Relaxed crystal structures

LaZr2Si2 (Cmmm), relaxed in r2SCAN:
{"group": "Cmmm", "cell": {"a": 3.745, "b": 15.778, "c": 3.786}, "sites": [["La", "2a", 0, 0, 0], ["Si", "4i", 0, 0.1981, 0], ["Zr", "4j", 0, 0.3377, 0.5]]}

La3Si2 (Cmmm), relaxed in r2SCAN:
{"group": "Cmmm", "cell": {"a": 3.945, "b": 16.121, "c": 4.535}, "sites": [["La", "2a", 0, 0, 0], ["Si", "4i", 0, 0.2035, 0], ["La", "4j", 0, 0.3512, 0.5]]}

La2Au6Si3 (P-62m), relaxed in r2SCAN:
{"group": "P-62m", "cell": {"a": 7.691, "c": 4.416}, "sites": [["La", "2d", "1/3", "2/3", 0.5], ["Au", "3f", 0.3314, 0, 0], ["Si", "3f", 0.6536, 0, 0], ["Au", "3g", 0.7884, 0, 0.5]]}

LaY2Si2 (Cmmm), relaxed in r2SCAN:
{"group": "Cmmm", "cell": {"a": 3.815, "b": 15.947, "c": 4.22}, "sites": [["La", "2a", 0, 0, 0], ["Si", "4i", 0, 0.2009, 0], ["Y", "4j", 0, 0.3455, 0.5]]}

LaY2Si (R-3m), relaxed in r2SCAN:
{"group": "R-3m", "cell": {"a": 4.011, "c": 28.622}, "sites": [["La", "3a", 0, 0, 0], ["Si", "3b", 0, 0, 0.5], ["Y", "6c", 0, 0, 0.2224]]}

LaY2Si (P-3m1), relaxed in r2SCAN:
{"group": "P-3m1", "cell": {"a": 4.02, "c": 9.444}, "sites": [["Si", "1a", 0, 0, 0], ["La", "1b", 0, 0, 0.5], ["Y", "2d", "1/3", "2/3", 0.1686]]}

LaY2Si (R-3m), relaxed in PBEsol:
{"group": "R-3m", "cell": {"a": 3.698, "c": 29.201}, "sites": [["La", "3a", 0, 0, 0], ["Si", "3b", 0, 0, 0.5], ["Y", "6c", 0, 0, 0.2298]]}
